Relaxed structures: Pm-3m CoGa(110) on P63/mmc Mg(0001)

4 cells of CoGa(110) on 5 of Mg(0001), with [001] along [1-100]; the film is strained by −2.1% and −4.0% in the plane and +2.5% along its normal. The learned potential PET-MAD placed the film on the substrate, for up to three pairs of terminations. DFT then relaxed up to 6 Å on each side of the interface, with the rest of the substrate held and the rest of the film rigid, and the same atoms of each slab alone.

The strained slab of Pm-3m CoGa(110) alone (24 Co and 24 Ga atoms), relaxed in r2SCAN+rVV10:
48
Lattice="0 5.4417 0 -7.8544 -2.7208 0 0 0 24" pbc="T T F"
Ga -5.779 -1.873 6.631
Ga -5.779 0.848 6.635
Ga -1.852 0.848 6.632
Ga -1.851 3.569 6.633
Co -7.742 -0.513 6.997
Co -3.815 -0.513 6.997
Co -7.742 2.21 6.997
Co -3.815 2.209 6.997
Ga -7.741 -1.873 8.925
Co -5.777 -0.512 8.947
Co -1.85 -0.512 8.948
Ga -7.741 0.848 8.924
Ga -3.813 0.848 8.924
Co -5.777 2.209 8.947
Co -1.85 2.208 8.948
Ga -3.814 3.569 8.925
Ga -5.776 -1.873 10.958
Co -7.739 -0.512 10.988
Co -3.812 -0.512 10.988
Ga -5.776 0.848 10.958
Ga -1.849 0.848 10.959
Co -7.739 2.209 10.988
Co -3.812 2.209 10.988
Ga -1.849 3.569 10.958
Ga -7.738 -1.872 13.035
Co -5.775 -0.512 13.006
Co -1.847 -0.512 13.006
Ga -7.738 0.849 13.035
Ga -3.811 0.849 13.035
Co -5.775 2.209 13.006
Co -1.847 2.209 13.006
Ga -3.811 3.569 13.035
Co -7.742 -0.513 15.034
Co -3.815 -0.513 15.034
Co -7.742 2.208 15.034
Co -3.815 2.208 15.034
Ga -5.778 -1.872 15.065
Ga -5.778 0.849 15.065
Ga -1.851 0.849 15.065
Ga -1.851 3.57 15.065
Co -5.781 -0.511 16.99
Co -1.854 -0.511 16.99
Co -5.781 2.21 16.99
Co -1.854 2.21 16.99
Ga -7.743 -1.871 17.338
Ga -7.743 0.85 17.338
Ga -3.816 0.85 17.338
Ga -3.816 3.571 17.338
